Relaxed structures: Hf2NiAsP

In Hf2NiAsP, one Ni atom in 6 was replaced by Ag or Pt. All runs used one cell of 30 atoms, in which the atoms and the lattice relaxed.

Hf2NiAsP (P63/mmc), relaxed in PBEsol:
{"group": "P6_3/mmc", "cell": {"a": 3.76, "c": 13.011}, "sites": [["As", "2a", 0, 0, 0], ["Hf", "4f", "1/3", "2/3", 0.1161], ["Ni", "2b", 0, 0, 0.25], ["P", "2d", "1/3", "2/3", 0.75]]}

Hf2NiAsP (P63/mmc), relaxed in HISS:
{"group": "P6_3/mmc", "cell": {"a": 3.761, "c": 13.07}, "sites": [["As", "2a", 0, 0, 0], ["Hf", "4f", "1/3", "2/3", 0.6162], ["Ni", "2b", 0, 0, 0.25], ["P", "2c", "1/3", "2/3", 0.25]]}

Hf2NiAsP (P63/mmc), relaxed in HSE06:
{"group": "P6_3/mmc", "cell": {"a": 3.775, "c": 13.107}, "sites": [["As", "2a", 0, 0, 0], ["Hf", "4f", "1/3", "2/3", 0.616], ["Ni", "2b", 0, 0, 0.25], ["P", "2c", "1/3", "2/3", 0.25]]}

Ag substituting for Ni in Hf2NiAsP (P63/mmc), 1 in 6, relaxed in r2SCAN:
{"group": "P-62m", "cell": {"a": 6.597, "c": 13.182}, "sites": [["Ag", "1b", 0, 0, 0.5], ["As", "2e", 0, 0, 0.2516], ["As", "4h", "1/3", "2/3", 0.2455], ["Hf", "6i", 0, 0.3435, 0.3615], ["Hf", "6i", 0, 0.6696, 0.1319], ["Ni", "1a", 0, 0, 0], ["Ni", "2c", "1/3", "2/3", 0], ["Ni", "2d", "1/3", "2/3", 0.5], ["P", "3f", 0, 0.3338, 0], ["P", "3g", 0, 0.6448, 0.5]]}

Ag substituting for Ni in Hf2NiAsP (P63/mmc), 1 in 6, relaxed in PBEsol:
{"group": "P-62m", "cell": {"a": 6.585, "c": 12.966}, "sites": [["Ag", "1b", 0, 0, 0.5], ["As", "2e", 0, 0, 0.2514], ["As", "4h", "1/3", "2/3", 0.2455], ["Hf", "6i", 0, 0.3428, 0.3614], ["Hf", "6i", 0, 0.6697, 0.1325], ["Ni", "1a", 0, 0, 0], ["Ni", "2c", "1/3", "2/3", 0], ["Ni", "2d", "1/3", "2/3", 0.5], ["P", "3f", 0, 0.3338, 0], ["P", "3g", 0, 0.6458, 0.5]]}

Ag substituting for Ni in Hf2NiAsP (P63/mmc), 1 in 6, relaxed in HISS:
{"group": "P-62m", "cell": {"a": 6.586, "c": 13.045}, "sites": [["Ag", "1b", 0, 0, 0.5], ["As", "2e", 0, 0, 0.2513], ["As", "4h", "1/3", "2/3", 0.2455], ["Hf", "6i", 0, 0.3432, 0.3615], ["Hf", "6i", 0, 0.6695, 0.1322], ["Ni", "1a", 0, 0, 0], ["Ni", "2c", "1/3", "2/3", 0], ["Ni", "2d", "1/3", "2/3", 0.5], ["P", "3f", 0, 0.3337, 0], ["P", "3g", 0, 0.6451, 0.5]]}

Ag substituting for Ni in Hf2NiAsP (P63/mmc), 1 in 6, relaxed in HSE06:
{"group": "P-62m", "cell": {"a": 6.61, "c": 13.08}, "sites": [["Ag", "1b", 0, 0, 0.5], ["As", "2e", 0, 0, 0.2513], ["As", "4h", "1/3", "2/3", 0.2455], ["Hf", "6i", 0, 0.3431, 0.3613], ["Hf", "6i", 0, 0.6695, 0.1324], ["Ni", "1a", 0, 0, 0], ["Ni", "2c", "1/3", "2/3", 0], ["Ni", "2d", "1/3", "2/3", 0.5], ["P", "3f", 0, 0.3337, 0], ["P", "3g", 0, 0.645, 0.5]]}

Pt substituting for Ni in Hf2NiAsP (P63/mmc), 1 in 6, relaxed in r2SCAN:
{"group": "P-62m", "cell": {"a": 6.579, "c": 13.225}, "sites": [["As", "2e", 0, 0, 0.25], ["As", "4h", "1/3", "2/3", 0.2464], ["Hf", "6i", 0, 0.3415, 0.3626], ["Hf", "6i", 0, 0.6688, 0.1321], ["Ni", "1a", 0, 0, 0], ["Ni", "2c", "1/3", "2/3", 0], ["Ni", "2d", "1/3", "2/3", 0.5], ["P", "3f", 0, 0.3337, 0], ["P", "3g", 0, 0.6491, 0.5], ["Pt", "1b", 0, 0, 0.5]]}

Pt substituting for Ni in Hf2NiAsP (P63/mmc), 1 in 6, relaxed in PBEsol:
{"group": "P-62m", "cell": {"a": 6.569, "c": 13.008}, "sites": [["As", "2e", 0, 0, 0.2506], ["As", "4h", "1/3", "2/3", 0.246], ["Hf", "6i", 0, 0.3417, 0.3622], ["Hf", "6i", 0, 0.6695, 0.1327], ["Ni", "1a", 0, 0, 0], ["Ni", "2c", "1/3", "2/3", 0], ["Ni", "2d", "1/3", "2/3", 0.5], ["P", "3f", 0, 0.3338, 0], ["P", "3g", 0, 0.6497, 0.5], ["Pt", "1b", 0, 0, 0.5]]}

Pt substituting for Ni in Hf2NiAsP (P63/mmc), 1 in 6, relaxed in HISS:
{"group": "P-62m", "cell": {"a": 6.565, "c": 13.092}, "sites": [["As", "2e", 0, 0, 0.25], ["As", "4h", "1/3", "2/3", 0.2464], ["Hf", "6i", 0, 0.3411, 0.3625], ["Hf", "6i", 0, 0.6688, 0.1326], ["Ni", "1a", 0, 0, 0], ["Ni", "2c", "1/3", "2/3", 0], ["Ni", "2d", "1/3", "2/3", 0.5], ["P", "3f", 0, 0.3336, 0], ["P", "3g", 0, 0.6497, 0.5], ["Pt", "1b", 0, 0, 0.5]]}

Pt substituting for Ni in Hf2NiAsP (P63/mmc), 1 in 6, relaxed in HSE06:
{"group": "P-62m", "cell": {"a": 6.59, "c": 13.125}, "sites": [["As", "2e", 0, 0, 0.2501], ["As", "4h", "1/3", "2/3", 0.2464], ["Hf", "6i", 0, 0.3411, 0.3624], ["Hf", "6i", 0, 0.669, 0.1327], ["Ni", "1a", 0, 0, 0], ["Ni", "2c", "1/3", "2/3", 0], ["Ni", "2d", "1/3", "2/3", 0.5], ["P", "3f", 0, 0.3336, 0], ["P", "3g", 0, 0.6496, 0.5], ["Pt", "1b", 0, 0, 0.5]]}
